Crystal record: Ga2AlAsTe2S (Cm)

Ga2AlAsTe2S was built from Ga2AlAsTe3 (Cm; itself a constructed crystal) by replacing 33.3% of the Te by S in an ordered pattern.

VASP relaxed the cell in r2SCAN, with PBE PAW potentials (Al, S, Ga_d, As, Te), a 450 eV cutoff, Gaussian smearing of 0.02 eV. That geometry also served for the hybrid HSE06 (VASP).

Computing times, on virtual CPUs of a shared AMD EPYC server
Method | k-points | One run
r2SCAN (VASP) | 6×6×4 | not given
r2SCAN (GPAW) | 6×6×4 | 3.1 min on 6 CPUs
rSCAN (GPAW) | 6×6×4 | 6.3 min on 2 CPUs
MGGAC (VASP) | 6×6×4 | not given
LC-ωPBE (VASP) | 4×4×2 | not given
HSE06 (VASP) | 4×4×2 | not given
One run is the wall time to compute the 7-atom cell from scratch, at fixed geometry with those k-points, plus any analysis of its bands, orbitals and charges, which differs between methods.

Spin-orbit coupling is left out of the properties listed below, though the crystal holds Te. The formation energy's elemental references include the S8 molecule.

Band gap (eV): r2SCAN gives 1.63, HSE06 gives 2.11
Formation energy (eV/atom): r2SCAN gives −0.578
Volume per atom (Å³): r2SCAN gives 27.10
Bulk modulus (GPa): r2SCAN gives 39

In r2SCAN the gap is indirect; the valence edge is mainly S p and Te p; the conduction edge is mainly Ga s and Te p. LC-ωPBE typically makes a semiconductor's gap 4.5 eV too wide. The hybrid LC-ωPBE in the program VASP disagrees on the band gap, giving 6.71 eV. PBEsol in the program GPAW disagrees on the formation energy, giving −0.429 eV/atom.

At 0 K, PBEsol in the program GPAW finds no imaginary vibration at the zone centre. Its r2SCAN energy of mixing from Ga2AlAsTe3 and Ga2AlAsS3 in the Cm structure is −16 meV/atom.

The crystal is monoclinic (Cm). Its primitive cell in JSON:
{"lattice_angstrom": [[6.6328, -2.0435, -0.0035], [6.6328, 2.0435, -0.0035], [-1.0847, 0.0, 6.9977]], "species": ["Al", "Ga", "Ga", "As", "S", "Te", "Te"], "fractional": [[0.5141, 0.5141, 0.4672], [0.9944, 0.9944, 0.9957], [0.7443, 0.7443, 0.2611], [0.9345, 0.9345, 0.3054], [0.6814, 0.6814, 0.5352], [0.4218, 0.4218, 0.7787], [0.1932, 0.1932, 0.0239]]}